Relaxed structures: Ti3Mg on amorphous SiO2

The learned potential PET-MAD made the oxide and the electrode by melting and quenching. DFT then relaxed the atoms toward forces of 0.1 eV/Å.

A periodic stack of oxide and electrode (Mg16O68Si34Ti48), relaxed in r2SCAN:
166
Lattice="10.5 0 0 0 10.5 0 0 0 26.2554" pbc="T T T"
O 3.869 7.855 0.042
Si 5.469 1.428 0.141
Si 2.276 7.535 0.218
O 4.125 2.297 0.271
O 1.826 5.971 0.285
O 6.461 8.185 0.344
O 5.031 10.365 0.291
O 8.378 3.609 0.474
O 8.857 9.397 0.606
Si 4.997 8.798 0.726
Si 2.794 2.856 0.956
O 6.609 1.764 1.235
Si 7.819 8.324 1.214
O 8.638 6.903 1.314
O 1.805 8.492 1.439
Si 7.978 2.534 1.66
O 2.087 1.708 1.832
O 9.156 1.438 1.953
O 3.22 4.032 1.984
O 4.779 8.677 2.336
O 7.355 8.664 2.726
Si 8.911 6.363 2.793
Si 1.595 9.087 2.947
O 0.082 9.722 2.883
O 9.952 5.07 3.024
O 7.651 3.265 3.082
Si 9.789 0.616 3.227
Si 1.975 1.435 3.421
Si 3.661 3.924 3.524
Si 5.904 8.938 3.478
O 2.467 10.373 3.526
O 7.534 6.109 3.621
O 5.146 3.363 3.666
O 6.018 0.018 3.818
O 0.44 1.564 3.899
O 9.82 7.253 3.876
O 2.072 7.82 3.863
O 3.49 5.425 4.103
O 2.757 2.677 4.226
O 8.644 0.332 4.302
Si 6.607 3.265 4.336
Si 10.29 5.788 4.492
Si 2.595 6.603 4.783
O 5.601 8.143 4.841
Si 7.153 0.415 4.911
O 1.215 5.752 5.214
Si 7.646 5.804 5.238
O 6.838 1.962 5.266
O 6.71 4.501 5.381
O 9.189 5.318 5.573
O 7.065 9.855 6.139
O 7.364 7.025 6.248
O 3.194 7.07 6.171
Mg 3.007 2.844 6.55
Si 6.145 8.29 6.494
Mg 1.32 5.582 7.454
Ti 4.311 5.919 7.619
Ti 3.188 8.524 7.62
Mg 6.846 10.486 8.053
Ti 5.265 2.772 8.418
Mg 0.893 2.1 8.534
Mg 7.696 6.62 8.469
Ti 3.926 0.847 8.657
Mg 8.186 3.432 8.936
Ti 5.292 8.12 9.001
Ti 2.933 4.026 9.229
Mg 10.482 7.683 9.52
Mg 9.679 0.109 9.715
Ti 5.43 5.018 9.708
Ti 2.96 6.861 9.844
Ti 2.173 9.653 9.824
Ti 0.255 4.625 9.959
Ti 6.801 1.297 10.509
Ti 7.55 8.954 10.591
Mg 4.671 10.002 11.038
Ti 4.364 2.532 11.109
Ti 8.983 5.669 11.146
Ti 1.746 1.334 11.21
Ti 9.51 2.523 11.366
Ti 6.415 6.703 11.539
Ti 6.959 3.678 11.696
Ti 1.921 3.864 11.916
Ti 1.226 6.528 12.027
Ti 4.159 5.382 12.08
Ti 0.582 9.406 12.088
Ti 8.526 0.255 12.633
Ti 8.792 7.823 12.736
Ti 3.545 7.965 12.759
Ti 6.422 8.938 13.125
Ti 5.666 1.077 13.223
Ti 10.214 4.254 13.418
Ti 2.809 10.494 13.369
Ti 0.451 1.453 13.6
Ti 7.709 5.358 13.795
Ti 3.101 2.538 13.963
Ti 5.327 3.84 14.027
Ti 7.923 2.616 14.212
Ti 2.681 5.596 14.316
Ti 5.329 6.674 14.341
Ti 0.045 6.705 14.623
Ti 9.986 9.484 14.582
Ti 4.632 9.459 15.098
Ti 2.089 8.424 15.172
Ti 7.368 0.063 15.27
Ti 1.214 3.74 15.628
Ti 5.074 1.692 15.769
Mg 7.772 7.586 15.777
Mg 2.066 0.901 16.118
Ti 9.694 1.519 16.056
Ti 9.212 4.324 16.074
Ti 6.479 4.765 16.171
Ti 3.681 3.81 16.476
Ti 7.449 2.41 16.94
Mg 4.322 6.878 16.983
Mg 1.442 6.105 17.243
Mg 10.318 9.021 17.26
Mg 3.031 9.356 17.915
Mg 0.589 3.054 18.21
O 3.394 9.81 20.045
O 3.37 2.173 20.264
O 4.71 4.666 20.25
O 7.903 0.503 20.399
O 5.072 7.434 20.416
O 9.957 9.185 20.616
O 5.867 2.374 20.791
Si 2.988 0.733 20.896
Si 4.469 3.202 20.937
Si 4.593 8.935 20.852
O 5.647 10.167 20.916
O 1.384 0.615 21.021
Si 6.563 0.989 21.189
Si 4.983 5.977 21.203
Si 8.633 9.885 21.323
Si 0.413 10.02 21.689
O 7.567 8.889 22.046
O 6.294 5.579 22.142
O 3.705 6.033 22.223
O 4.002 8.689 22.344
O 9.603 0.189 22.409
O 3.717 0.705 22.365
O 3.953 3.486 22.472
O 7.097 1.208 22.713
O 1.199 9.122 22.763
Si 3.657 4.848 23.34
Si 4.12 9.953 23.353
Si 6.932 8.78 23.562
Si 6.328 5.786 23.792
O 6.24 7.386 23.881
O 5.676 9.832 23.864
O 8.378 3.091 24.097
O 2.244 4.889 24.123
Si 7.47 1.757 24.183
O 4.946 5.092 24.335
Si 1.454 9.335 24.35
O 8.286 8.895 24.435
O 2.948 10.003 24.485
O 7.6 5.359 24.719
O 6.05 1.903 24.955
O 0.199 10.108 25.031
O 1.536 7.92 25.086
O 8.364 0.829 25.153
Si 8.676 4.226 25.229
O 10.22 4.789 25.189
Si 9.114 9.936 25.355
Si 1.335 4.81 25.482
O 1.72 3.392 26.153

A periodic stack of oxide and electrode (Mg16O68Si34Ti48), relaxed in r2SCAN:
166
Lattice="10.5 0 0 0 10.5 0 0 0 27.0069" pbc="T T T"
O 1.218 6.064 0.136
O 3.353 0.321 0.182
O 2.575 3.788 0.5
O 9.772 7.78 0.894
O 4.84 8.818 0.96
Si 6.225 8.023 1.113
O 7.461 9.056 1.208
Si 0.234 6.558 1.344
Si 3.857 9.987 1.45
O 1.376 1.584 1.596
O 9.676 10.326 1.577
O 9.786 5.271 1.668
Si 8.963 8.888 1.778
Si 2.194 2.98 1.878
O 9.546 2.514 2.142
O 2.567 9.265 2.113
Si 10.419 1.123 2.203
O 4.668 0.457 2.454
O 6.079 7.106 2.451
Si 10.081 3.982 2.614
O 1.055 7.148 2.638
O 1.197 3.923 2.732
O 3.479 2.704 2.797
O 3.552 7.036 3.223
Si 2.293 8.061 3.167
O 8.771 8.314 3.282
Si 4.244 1.515 3.605
O 0.184 0.614 3.717
Si 5.062 7.367 3.707
O 9.47 4.296 4.032
O 5.5 2.199 4.359
O 5.113 8.858 4.378
O 2.103 8.796 4.614
O 3.298 0.746 4.667
O 6.995 4.369 4.875
Si 8.662 8.115 4.893
O 5.491 6.623 5.097
Si 10.232 0.254 5.229
Si 8.518 4.887 5.153
O 8.797 6.5 5.23
O 9.746 9.209 5.429
Si 6.078 3.169 5.524
Si 2.499 10.117 5.502
O 9.204 1.409 5.635
O 7.313 8.55 5.651
Si 5.693 8.306 5.921
O 1.128 0.336 6.067
O 4.947 3.734 6.54
O 9 4.074 6.505
O 7.065 2.354 6.561
Mg 4.694 5.723 6.686
Si 8.76 2.334 6.946
O 3.116 9.808 6.967
Ti 4.238 8.672 8.105
Mg 6.206 2.945 8.337
Mg 8.937 5.078 8.256
Ti 1.967 6.158 8.336
Ti 1.943 0.312 8.422
Ti 3.382 3.498 8.498
Ti 0.849 3.551 8.559
Mg 6.933 10.361 8.604
Mg 7.16 7.428 8.703
Ti 9.53 1.533 9.277
Mg 4.677 6.018 9.546
Ti 0.043 9.12 9.609
Ti 4.534 0.727 10.117
Ti 0.014 6.288 10.244
Ti 2.529 7.697 10.271
Ti 7.091 4.728 10.401
Ti 2.126 2.149 10.483
Ti 2.282 4.819 10.707
Ti 7.152 1.925 10.832
Ti 9.829 3.659 10.898
Ti 5.485 8.579 10.941
Ti 4.789 3.376 11.02
Ti 8.194 9.799 11.207
Ti 2.438 9.967 11.193
Ti 8.141 7.041 11.371
Ti 0.014 0.552 11.596
Ti 0.209 8.406 12.187
Ti 5.266 6.046 12.465
Ti 8.019 4.749 12.748
Ti 6.049 0.308 12.782
Ti 3.492 1.49 12.81
Ti 0.352 5.282 12.794
Ti 8.624 1.86 13.082
Ti 2.51 6.849 13.065
Ti 0.822 2.599 13.314
Ti 6.845 8.209 13.317
Ti 3.256 4.199 13.429
Ti 4.007 9.048 13.403
Mg 5.946 3.137 13.942
Ti 9.158 9.805 13.902
Ti 1.57 10.334 14.061
Ti 9.153 6.789 14.198
Ti 9.374 4.028 14.959
Ti 4.163 6.391 15.107
Ti 0.743 7.917 15.138
Ti 7.258 0.629 15.316
Ti 4.531 0.826 15.276
Ti 2.296 2.377 15.31
Ti 1.368 5.148 15.329
Ti 6.96 5.915 15.29
Ti 5.691 8.831 15.615
Mg 10.11 1.159 15.95
Ti 3.174 8.872 16.098
Ti 8.207 8.432 16.188
Mg 4.316 3.858 16.635
Ti 9.519 6.136 16.767
Mg 7.409 3.236 16.915
Mg 2.522 0.82 17.622
Mg 0.535 3.546 17.644
Mg 0.37 9.134 17.638
Mg 2.168 6.523 17.655
Mg 5.597 6.843 17.709
Mg 5.758 0.043 17.834
O 0.002 3.216 19.677
O 2.196 2.099 20.648
O 5.8 5.715 20.627
O 4.7 0.914 20.769
Si 0.595 2.105 20.828
O 8.301 4.321 20.762
O 0.002 0.604 20.943
Si 9.907 4.199 20.922
O 10.296 8.349 20.978
O 4.332 3.583 21.181
Si 3.675 2.132 21.279
O 10.485 5.681 21.267
Si 7.261 5.424 21.366
O 8.129 6.773 21.551
Si 9.732 7.037 21.775
Si 10.413 9.749 21.841
Si 5.013 4.88 21.856
O 0.015 3.114 21.998
Si 4.639 0.26 22.297
O 3.861 9.348 22.388
O 6.468 4.703 22.634
O 9.033 9.706 22.736
O 3.637 1.499 22.795
O 3.903 5.535 22.806
O 1.244 9.642 22.765
O 6.008 0.258 23.147
O 9.888 7.382 23.38
Si 2.614 9.088 23.423
O 2.525 7.513 23.771
Si 8.948 8.601 23.971
O 10.186 1.564 24.184
Si 3.585 6.351 24.182
O 7.55 7.858 24.317
O 4.985 7.046 24.616
Si 6.126 0.395 24.78
O 2.971 9.877 24.778
O 7.606 0.983 25.134
Si 9.215 0.707 25.242
O 9.411 9.57 25.209
O 4.841 1.256 25.284
O 2.933 5.359 25.298
Si 6.224 7.853 25.267
O 2.13 1.745 25.399
Si 0.59 2.223 25.432
O 5.905 9.433 25.431
Si 3.334 0.698 25.641
O 0.716 3.834 25.663
Si 1.869 4.768 26.399
O 10.035 1.45 26.484
O 6.456 7.199 26.733

A periodic stack of oxide and electrode (Mg16O68Si34Ti48), relaxed in r2SCAN:
166
Lattice="10.5 0 0 0 10.5 0 0 0 27.0059" pbc="T T T"
O 0.562 1.596 0.279
Si 1.393 9.066 0.325
O 1.205 5.126 0.408
Si 0.122 6.349 0.387
O 6.346 8.226 0.766
O 0.938 7.645 0.901
O 3.669 4.141 1.101
Si 3.854 2.506 1.219
O 9.348 6.166 1.375
O 1.631 10.082 1.559
Si 1.2 1.141 1.714
O 2.519 2.015 1.985
O 5.095 1.866 2.063
Si 6.549 8.718 2.277
O 6.873 10.328 2.315
O 0.143 1.353 2.913
Si 8.916 6.592 2.883
O 7.787 7.796 2.883
O 5.064 8.573 3.002
Si 6.038 1.011 3.093
O 8.309 5.283 3.646
O 10.343 6.895 3.662
O 6.933 2.089 3.88
Si 4.302 9.448 4.17
O 5.346 0.188 4.329
O 2.923 10.373 4.251
Si 10.374 1.841 4.433
O 10.161 3.465 4.424
Si 9.021 4.534 4.903
O 9.021 1.24 5.093
Si 0.472 6.502 5.129
O 3.896 8.303 5.256
O 1.052 1.299 5.377
Si 7.622 2.011 5.353
O 1.729 5.488 5.449
Si 2.485 0.627 5.657
O 7.912 3.643 5.716
O 1.087 7.92 5.654
O 9.698 5.708 5.81
Si 2.582 8.238 6.233
O 3.422 1.711 6.347
O 6.798 1.595 6.637
O 2.407 9.815 6.75
Si 2.366 5.347 6.981
O 3.523 4.232 7.124
O 2.955 6.959 7.213
Mg 6.642 3.555 7.473
Si 3.86 2.548 7.834
O 1.241 5.135 8.114
Ti 5.949 1.109 8.475
Mg 2.616 10.366 8.817
Mg 3.688 7.312 9.163
Mg 6.876 8.099 9.246
Mg 9.155 1.953 9.323
Mg 1.551 3.394 9.342
Mg 8.026 5.206 9.445
Mg 9.929 9.16 9.414
Ti 4.786 4.384 9.771
Ti 0.711 6.113 9.825
Ti 3.882 1.931 10.461
Ti 7.396 0.033 10.631
Ti 6.662 2.624 10.683
Ti 4.708 9.593 10.835
Ti 0.884 0.94 11.075
Ti 1.866 8.514 11.241
Ti 5.478 6.544 11.407
Ti 9.05 6.938 11.42
Ti 9.995 4.223 11.523
Ti 2.905 5.76 11.5
Ti 7.426 4.818 12.189
Ti 8.853 1.687 12.261
Ti 9.859 9.499 12.259
Ti 1.97 3.188 12.37
Ti 6.974 8.624 12.429
Ti 4.83 3.895 12.574
Ti 2.92 0.371 12.763
Mg 5.74 0.805 13.082
Ti 0.781 6.32 13.11
Ti 3.894 8.05 13.234
Ti 0.492 1.229 13.823
Ti 8.939 7.6 14.083
Ti 1.452 8.888 14.113
Ti 7.474 2.86 14.2
Ti 9.202 4.849 14.25
Ti 6.417 6.214 14.187
Ti 3.272 5.352 14.311
Ti 8.312 10.383 14.445
Ti 3.426 2.543 14.813
Ti 6.121 8.771 15.127
Ti 0.882 3.629 15.181
Ti 5.393 4.103 15.524
Ti 3.521 10.091 15.596
Ti 6.278 1.304 16.041
Ti 0.319 6.136 16.013
Ti 2.859 7.45 16.019
Ti 9.209 1.771 16.134
Ti 10.283 9.049 16.169
Ti 1.282 1.001 16.4
Ti 8.016 7.021 16.449
Ti 7.921 4.191 16.674
Ti 2.842 4.653 16.82
Ti 5.311 6.461 16.768
Ti 7.922 9.86 17.204
Mg 5.045 9.215 17.878
Ti 1.907 9.389 17.928
Mg 3.679 1.619 17.956
Mg 0.109 3.55 18.026
Si 7.732 1.997 18.107
Mg 5.471 3.948 18.488
Mg 10.096 7.283 18.532
Ti 10.315 0.668 18.613
Mg 3.561 6.702 18.928
Mg 6.915 6.813 19.074
O 4.809 2.323 19.524
O 0.859 9.663 19.747
O 7.374 1.668 19.765
O 10.463 2.412 19.769
Si 5.909 1.597 20.452
O 0.404 7.178 20.607
O 5.497 0.014 20.753
O 1.146 4.507 20.788
Si 0.246 3.137 21.146
Si 0.502 8.812 21.06
Si 1.141 5.965 21.489
O 9.531 9.206 21.614
O 2.655 6.533 21.743
O 6.036 2.296 21.947
O 9.491 3.764 22.025
Si 5.495 9.675 22.143
O 0.994 2.137 22.214
O 4.308 8.572 22.188
O 1.64 8.86 22.228
O 6.931 8.904 22.318
Si 2.908 7.907 22.626
Si 8.476 9.014 22.831
O 0.363 5.818 22.897
O 5.23 0.254 23.342
Si 9.906 4.577 23.379
Si 5.776 1.802 23.457
O 8.94 7.713 23.661
Si 1.014 2.185 23.838
O 8.578 10.275 23.811
O 8.677 5.203 24.218
O 2.869 7.519 24.194
O 2.514 1.949 24.35
O 4.846 2.84 24.269
O 0.314 3.587 24.289
O 7.057 1.719 24.442
O 0.235 1.024 24.618
Si 8.779 6.686 24.893
Si 7.774 0.422 25.052
Si 3.585 2.722 25.253
O 5.036 8.018 25.475
O 2.943 4.156 25.609
O 7.469 7.128 25.712
Si 3.484 7.71 25.684
O 6.852 9.778 25.706
O 10.059 6.62 25.894
Si 10.333 0.705 26.139
O 8.746 0.923 26.238
Si 6.449 8.295 26.173
O 2.733 8.931 26.437
O 0.192 9.651 26.416
O 3.934 1.981 26.674
O 3.361 6.436 26.673
Si 2.78 4.97 26.996

A periodic stack of oxide and electrode (Mg16O68Si34Ti48), relaxed in r2SCAN:
166
Lattice="10.5 0 0 0 10.5 0 0 0 26.3881" pbc="T T T"
Si 1.65 2.596 0.048
Si 7.494 4.178 0.344
O 6.198 5.143 0.485
O 3.641 9.057 0.507
O 0.203 2.958 0.715
O 8.797 4.853 1.013
Si 4.734 5.632 0.996
O 2.709 2.428 1.229
O 7.242 2.805 1.178
O 0.807 5.392 1.427
O 9.122 9.723 1.412
Si 10.183 4.241 1.559
O 4.676 7.023 1.857
Si 3.541 8.192 1.893
O 4.112 4.51 1.975
O 2.063 7.571 1.992
O 5.036 2.069 2.321
Si 3.707 2.997 2.354
Si 0.853 6.646 2.448
O 9.926 7.427 2.396
Si 6.57 2.474 2.605
Si 9.431 8.915 2.785
O 10.007 3.952 3.162
O 3.67 9.145 3.17
O 7.423 1.343 3.412
O 6.527 3.794 3.599
O 8.023 9.004 3.619
O 3.012 2.992 3.809
O 0.111 9.446 3.764
O 1.01 5.995 3.939
O 7.312 6.538 3.962
O 1.062 1.279 4.184
Si 0.119 4.733 4.462
Si 7.07 8.073 4.503
O 4.694 0.585 4.571
Si 4.253 9.529 4.614
O 5.592 8.584 4.772
Si 0.289 0.07 4.933
Si 1.959 2.425 4.904
Si 7.943 1.268 4.97
Si 6.663 3.624 5.204
O 9.283 0.515 5.257
O 0.998 3.695 5.325
O 9.398 5.39 5.355
Si 7.951 6.069 5.403
O 8.048 2.822 5.461
O 5.409 2.817 5.81
O 6.832 0.589 5.931
Si 5.306 1.185 5.945
O 3.25 9.455 5.868
O 6.823 5.035 6.021
O 7.733 7.609 6.02
O 2.618 1.703 6.176
O 0.924 10.217 6.386
Si 2.677 0.174 6.989
O 4.575 0.692 7.281
Mg 7.154 8.011 8.114
Mg 6.088 4.997 8.158
Mg 10.262 7.066 8.617
Ti 0.448 10.169 8.551
Ti 9.145 4.049 8.842
Mg 5.276 1.619 8.898
Ti 3.114 7.873 9.268
Ti 8.567 1.365 9.436
Ti 0.74 2.361 9.651
Ti 2.617 0.213 9.972
Ti 3.689 4.157 10.054
Ti 8.16 6.035 10.347
Ti 6.739 3.516 10.421
Ti 5.612 9.415 10.415
Ti 5.296 6.587 10.51
Ti 8.542 9.056 10.469
Ti 0.5 5.177 10.699
Ti 0.99 8.437 10.794
Ti 10.352 0.342 11.349
Ti 9.19 3.312 11.355
Ti 7.315 0.884 11.575
Ti 4.422 1.774 11.569
Ti 2.755 6.245 11.6
Ti 3.416 8.799 11.814
Ti 1.935 2.98 11.99
Ti 5.233 4.496 12.314
Ti 9.617 7.408 12.362
Ti 6.905 7.925 12.537
Ti 7.862 5.379 13.019
Ti 2.269 0.515 13.063
Ti 5.34 10.185 13.122
Ti 10.165 1.929 13.517
Ti 0.12 4.964 13.504
Ti 4.503 6.959 13.54
Ti 8.357 10.088 13.651
Mg 7.219 2.604 13.768
Ti 1.705 7.405 13.914
Ti 2.889 4.696 13.971
Ti 0.153 9.657 14.146
Mg 4.36 2.21 14.425
Ti 9.149 7.146 14.839
Ti 1.578 2.48 15.244
Mg 5.893 5.054 15.239
Ti 3.535 9.46 15.23
Mg 6.306 8.06 15.6
Mg 6.47 0.455 15.72
Mg 8.889 4.095 15.731
Ti 9.38 1.208 16.01
Ti 1.102 5.191 16.154
Ti 3.268 6.857 16.18
Ti 9.098 9.281 16.514
Ti 1.327 10.482 16.459
Ti 3.412 4.078 16.82
Ti 0.769 7.817 16.937
Ti 3.746 1.302 17.111
Mg 6.359 2.849 17.239
Mg 0.892 2.662 17.946
Mg 8.524 6.5 17.917
Ti 3.056 8.97 18.008
Mg 5.293 6.308 18.087
Mg 5.95 9.947 18.304
Ti 2.265 5.934 18.644
Ti 0.449 9.722 18.839
Si 3.937 3.507 19.132
O 6.958 5.757 19.057
Mg 3.012 0.881 19.827
O 5.24 3.969 20.165
Si 6.636 4.787 20.306
O 2.767 2.868 20.41
O 7.872 3.7 20.421
O 1.791 5.329 20.439
O 0.044 3.333 20.511
Si 1.562 3.853 20.986
O 10.421 9.509 21.12
O 9.038 1.374 21.224
Si 9.094 3.019 21.206
O 8.583 7.396 21.521
O 6.54 5.735 21.663
Si 9.819 0.291 22.096
Si 9.658 8.405 22.149
Si 7.463 6.722 22.532
O 1.497 3.547 22.589
O 8.914 3.441 22.756
O 8.93 9.688 22.922
O 0.372 0.931 23.155
O 0.08 7.598 23.203
O 6.813 7.981 23.338
O 2.485 5.559 23.724
O 8.227 5.863 23.655
Si 1.455 4.335 23.98
Si 8.869 4.436 24.022
O 10.421 4.675 24.416
O 3.47 7.852 24.47
O 1.237 9.413 24.607
O 5.165 9.806 24.574
Si 0.639 0.4 24.69
Si 0.457 8 24.747
Si 6.496 8.81 24.695
Si 2.815 6.482 24.989
O 7.93 3.831 25.204
O 2.077 3.67 25.315
O 9.767 0.398 25.537
O 1.347 6.925 25.529
Si 4.363 8.711 25.494
O 7.556 9.655 25.538
O 1.667 1.246 25.559
O 9.661 8.228 25.676
O 5.733 7.814 25.76
O 3.724 5.814 26.128
Si 9.016 9.627 26.187

A periodic stack of oxide and electrode (Mg16O68Si34Ti48), relaxed in r2SCAN:
166
Lattice="10.5 0 0 0 10.5 0 0 0 27.012" pbc="T T T"
O 1.284 1.754 0.022
Si 0.334 3.09 0.125
O 0.809 4.574 0.515
O 4.541 8.069 0.525
O 6.953 10.115 0.604
O 0.805 9.691 0.664
Si 5.454 5.069 1.147
O 9.661 2.744 1.21
O 0.293 7.117 1.166
O 6.725 6.143 1.289
O 4.051 5.769 1.562
Si 1.004 8.457 1.73
Si 3.987 7.385 1.875
O 2.516 8.014 2.111
O 8.941 0.047 2.22
Si 7.394 10.055 2.172
O 6.102 4.132 2.356
O 8.797 4.832 2.527
Si 7.269 5.287 2.592
Si 9.577 3.435 2.669
O 7.332 8.524 2.681
O 0.815 1.001 3.142
O 0.297 8.935 3.127
O 6.476 0.43 3.197
O 0.614 3.626 3.176
O 4.91 7.65 3.184
Si 10.117 10.401 3.319
O 8.815 2.515 3.764
Si 6.431 7.725 3.772
O 7.07 6.201 3.906
Si 1.211 2.35 3.983
O 2.75 2.525 4.281
Si 5.768 0.552 4.667
O 9.444 0.183 4.791
O 4.549 9.97 4.754
O 5.134 2.025 4.923
Si 9.314 1.788 5.15
O 6.754 8.243 5.247
O 0.379 2.256 5.394
Si 3.675 2.224 5.596
Si 3.39 9.64 5.934
O 6.729 0.364 5.968
Mg 1.15 7.796 5.99
Mg 8.256 7.005 6.061
O 3.093 0.851 6.352
O 8.472 2.32 6.378
O 3.603 3.454 6.622
Ti 6.415 9.183 7.014
Mg 1.986 4.644 7.137
O 4.411 9.085 7.232
Ti 7.175 1.472 7.696
Ti 9.293 3.422 7.874
Mg 1.436 1.195 7.99
Ti 7.094 5.119 8.169
Ti 10.125 6.229 8.178
Ti 9.371 9.509 8.166
Ti 4.589 3.692 8.424
Ti 4.924 7.309 8.626
Mg 1.621 8.353 8.734
Ti 7.684 7.526 9.048
Mg 4.078 10.073 9.023
Ti 7.068 10.018 9.528
Ti 2.942 5.764 9.595
Si 5.422 1.586 9.814
Ti 0.683 4.032 9.814
Ti 9.621 1.361 9.866
Ti 7.435 3.155 9.895
Ti 3.153 2.621 10.238
Ti 8.673 5.403 10.443
Ti 5.701 5.461 10.484
Ti 0.512 6.684 10.755
Mg 1.48 10.228 10.838
Ti 9.2 9.045 10.893
Ti 6.124 8.029 11.284
Mg 3.236 7.875 11.534
Ti 7.489 0.99 11.635
Ti 4.513 0.119 11.924
Ti 2.488 4.902 11.953
Ti 9.375 3.032 12.138
Ti 1.877 2.167 12.191
Mg 5.312 3.056 12.228
Ti 8.474 7.206 12.7
Ti 9.882 0.505 12.945
Ti 7.419 4.806 13.121
Ti 0.037 5.255 13.141
Ti 0.598 8.109 13.057
Ti 4.994 6.229 13.26
Ti 6.767 9.55 13.399
Ti 2.07 0.055 13.876
Ti 7.635 1.769 14.18
Ti 3.355 3.73 14.229
Ti 2.42 6.492 14.227
Ti 0.674 2.775 14.291
Ti 4.23 8.825 14.268
Ti 4.866 1.17 14.612
Ti 9.16 8.98 14.772
Ti 7.019 7.147 15.007
Ti 8.93 3.926 15.204
Ti 9.827 6.601 15.216
Ti 6.104 3.995 15.354
Ti 6.898 10.103 15.853
Ti 2.28 1.806 16.01
Mg 1.441 8.629 16.09
Mg 9.773 0.976 16.168
Mg 4.38 6.331 16.348
Mg 1.339 4.669 16.398
Ti 6.84 1.937 16.718
Ti 4.175 2.952 16.744
Mg 4.158 10.308 17.015
Mg 8.749 8.346 17.444
Mg 7.697 5.13 17.578
O 8.508 4.573 19.534
O 0.461 2.965 19.902
O 0.462 5.721 19.922
Si 10.107 4.336 20.125
O 1.704 0.533 20.896
O 1.702 8.159 20.963
Si 0.785 1.898 21.131
Si 7.966 4.736 21.15
Si 1.159 6.594 21.162
O 9.8 1.151 21.331
O 8.892 8.704 21.264
O 7.856 6.306 21.51
O 6.645 3.931 21.58
O 9.434 4.191 21.649
O 2.315 5.537 21.636
Si 1.617 9.623 21.765
Si 9.308 10.179 21.913
O 1.586 2.931 22.211
O 10.437 6.74 22.205
Si 8.932 7.336 22.186
O 4.125 3.669 22.449
Si 2.585 4.218 22.582
O 0.206 9.695 22.606
O 7.898 10.451 22.639
Si 5.689 3.404 22.815
O 2.701 9.761 22.964
O 6.033 1.826 23.09
Si 7.316 1.019 23.682
O 8.558 7.457 23.755
O 8.554 2.041 23.953
O 6.099 4.207 24.146
O 2.436 4.932 24.071
O 1.906 7.664 24.168
Si 2.285 9.244 24.453
Si 2.637 6.359 24.841
O 7.079 0.273 25.098
O 4.198 6.761 25.106
O 1.177 10.199 25.169
Si 8.603 7.018 25.322
Si 8.927 2.272 25.505
O 6.048 8.532 25.537
O 3.547 9.286 25.451
Si 6.731 4.413 25.617
O 7.515 5.832 25.577
O 10.192 3.263 25.651
O 9.997 6.343 25.817
Si 4.567 8.125 25.93
O 7.642 3.126 26.074
O 8.447 8.456 26.108
Si 7.189 9.507 26.129
O 9.517 0.85 26.181
O 2.054 6.362 26.344
Si 0.57 0.342 26.536
O 5.486 4.455 26.676
Si 0.6 6.086 26.972
